Relaxed surfaces of Ti7TaC8 (Fm-3m)

Miller indices refer to the conventional cell with roughly a = 8.7 Å. A slab's termination, or an adsorbate's site, needn't be the most stable one. Unless it was free, the lattice is the bulk crystal's, which may come from another functional.

A (100) slab (16 C, 2 Ta and 14 Ti atoms), relaxed in r2SCAN with the first 16 atoms held:
32
Lattice="6.1469 0 0 0 6.1469 0 0 0 21.4293" pbc="T T F"
C 1.533 1.533 6.161
C 4.614 1.533 6.161
C 1.533 4.614 6.161
C 4.614 4.614 6.161
Ti 0 0 6.286
Ti 3.073 0 6.288
Ti 0 3.073 6.288
Ta 3.073 3.073 6.3
C 0 0 8.364
C 3.073 0 8.373
Ti 1.537 1.537 8.373
Ti 4.61 1.537 8.373
C 0 3.073 8.373
C 3.073 3.073 8.383
Ti 1.537 4.61 8.373
Ti 4.61 4.61 8.373
Ta 0 0 10.529
Ti 3.073 0 10.526
C 1.545 1.545 10.544
C 4.602 1.545 10.544
Ti 0 3.073 10.526
Ti 3.073 3.073 10.521
C 1.545 4.602 10.544
C 4.602 4.602 10.544
Ti 1.544 1.544 12.631
Ti 4.603 1.544 12.631
Ti 1.544 4.603 12.631
Ti 4.603 4.603 12.631
C 0 0 12.746
C 3.073 0 12.733
C 0 3.073 12.733
C 3.073 3.073 12.746

A (100) slab with O added as an adsorbate (16 C, 1 O, 2 Ta and 14 Ti atoms), relaxed in r2SCAN with the first 16 atoms held:
33
Lattice="6.1469 0 0 0 6.1469 0 0 0 21.4293" pbc="T T F"
C 1.533 1.533 6.161
C 4.614 1.533 6.161
C 1.533 4.614 6.161
C 4.614 4.614 6.161
Ti 0 0 6.286
Ti 3.073 0 6.288
Ti 0 3.073 6.288
Ta 3.073 3.073 6.3
C 0 0 8.364
C 3.073 0 8.373
Ti 1.537 1.537 8.373
Ti 4.61 1.537 8.373
C 0 3.073 8.373
C 3.073 3.073 8.383
Ti 1.537 4.61 8.373
Ti 4.61 4.61 8.373
Ti 3.094 0 10.516
Ta 6.139 0 10.543
C 1.547 1.545 10.541
C 4.594 1.551 10.542
Ti 3.07 3.074 10.517
Ti 6.129 3.073 10.502
C 1.547 4.602 10.541
C 4.594 4.596 10.542
Ti 1.489 1.578 12.605
Ti 1.489 4.569 12.605
C 0.085 0 12.695
Ti 4.6 1.567 12.666
C 3.08 3.073 12.747
C 6.118 3.073 12.738
Ti 4.6 4.58 12.666
C 3.002 0 12.85
O 3.907 0 13.865

A (100) slab with O added as an adsorbate (16 C, 1 O, 2 Ta and 14 Ti atoms), relaxed in r2SCAN with the first 16 atoms held:
33
Lattice="6.1469 0 0 0 6.1469 0 0 0 21.4293" pbc="T T F"
C 0 0 6.174
C 3.073 0 6.186
C 0 3.073 6.186
C 3.073 3.073 6.175
Ti 1.543 1.543 6.289
Ti 4.603 1.543 6.289
Ti 1.543 4.603 6.289
Ti 4.603 4.603 6.289
Ta 0 0 8.383
Ti 3.073 0 8.383
C 1.543 1.543 8.383
C 4.604 1.543 8.383
Ti 0 3.073 8.383
Ti 3.073 3.073 8.383
C 1.543 4.604 8.383
C 4.604 4.604 8.383
Ti 1.527 1.532 10.54
Ti 4.637 1.533 10.516
Ti 1.515 4.612 10.509
Ti 4.612 4.614 10.523
C 3.078 0.001 10.554
C 3.074 3.074 10.555
C 6.135 3.077 10.559
C 6.136 6.14 10.57
Ta 3.019 3.106 12.599
Ti 3.023 6.127 12.607
C 1.598 1.526 12.679
Ti 6.133 3.088 12.677
Ti 0.001 6.124 12.681
C 1.502 4.615 12.767
C 4.609 4.612 12.77
C 4.533 1.536 12.931
O 5.49 1.515 13.902

A (100) slab with O added as an adsorbate (16 C, 1 O, 2 Ta and 14 Ti atoms), relaxed in r2SCAN with the first 16 atoms held:
33
Lattice="6.1469 0 0 0 6.1469 0 0 0 21.4293" pbc="T T F"
C 1.533 1.533 6.161
C 4.614 1.533 6.161
C 1.533 4.614 6.161
C 4.614 4.614 6.161
Ti 0 0 6.286
Ti 3.073 0 6.288
Ti 0 3.073 6.288
Ta 3.073 3.073 6.3
C 0 0 8.364
C 3.073 0 8.373
Ti 1.537 1.537 8.373
Ti 4.61 1.537 8.373
C 0 3.073 8.373
C 3.073 3.073 8.383
Ti 1.537 4.61 8.373
Ti 4.61 4.61 8.373
Ta 0 0 10.519
C 1.537 1.552 10.543
C 4.61 1.552 10.543
Ti 0 3.073 10.501
Ti 3.073 3.073 10.511
C 1.537 4.595 10.543
C 4.61 4.595 10.543
Ti 3.073 0 10.596
C 3.073 0 12.616
Ti 1.511 1.576 12.63
Ti 4.636 1.576 12.63
Ti 1.511 4.57 12.63
Ti 4.636 4.57 12.63
C 0 3.073 12.697
C 0 0 12.766
C 3.073 3.073 12.77
O 3.073 0 13.93

A (100) slab with CO added as an adsorbate (17 C, 1 O, 2 Ta and 14 Ti atoms), relaxed in RPBE with the first 16 atoms held:
34
Lattice="6.1922 0 0 0 6.1922 0 0 0 21.4784" pbc="T T F"
C 1.545 1.545 6.15
C 4.648 1.545 6.15
C 1.545 4.648 6.15
C 4.648 4.648 6.15
Ti 0 0 6.288
Ti 3.096 0 6.29
Ti 0 3.096 6.29
Ta 3.096 3.096 6.302
C 0 0 8.379
C 3.096 0 8.389
Ti 1.548 1.548 8.389
Ti 4.644 1.548 8.389
C 0 3.096 8.389
C 3.096 3.096 8.4
Ti 1.548 4.644 8.389
Ti 4.644 4.644 8.389
Ti 3.096 0 10.515
Ti 0 3.096 10.483
Ta 0 0 10.56
C 1.549 1.565 10.588
C 4.643 1.565 10.588
Ti 3.096 3.096 10.553
C 1.549 4.627 10.588
C 4.643 4.628 10.588
Ti 1.609 1.502 12.662
Ti 4.583 1.502 12.662
Ti 1.609 4.692 12.663
Ti 4.583 4.691 12.663
C 0 0 12.8
C 3.096 0 12.792
C 3.096 3.096 12.796
C 0 3.096 13.123
C 6.192 3.1 14.449
O 6.191 3.107 15.634

A (100) slab with CO added as an adsorbate (17 C, 1 O, 2 Ta and 14 Ti atoms), relaxed in RPBE with the first 16 atoms held:
34
Lattice="6.1922 0 0 0 6.1922 0 0 0 21.4784" pbc="T T F"
C 0 0 6.166
C 3.096 0 6.176
C 0 3.096 6.176
C 3.096 3.096 6.165
Ti 1.555 1.555 6.294
Ti 4.638 1.555 6.294
Ti 1.555 4.638 6.294
Ti 4.638 4.638 6.294
Ta 0 0 8.4
Ti 3.096 0 8.4
C 1.556 1.556 8.4
C 4.637 1.556 8.4
Ti 0 3.096 8.4
Ti 3.096 3.096 8.4
C 1.556 4.637 8.4
C 4.637 4.637 8.4
Ti 4.645 1.547 10.477
Ti 1.542 4.65 10.536
C 3.105 0.013 10.603
C 6.18 0.012 10.61
Ti 1.541 1.546 10.561
C 3.102 3.09 10.602
C 6.179 3.088 10.603
Ti 4.646 4.651 10.561
Ti 0.039 3.146 12.668
Ta 3.045 3.148 12.668
Ti 0.054 6.139 12.676
Ti 3.046 6.153 12.668
C 1.546 1.549 12.818
C 1.544 4.648 12.821
C 4.644 4.646 12.818
C 4.641 1.553 13.286
C 4.732 1.445 14.606
O 4.819 1.342 15.781
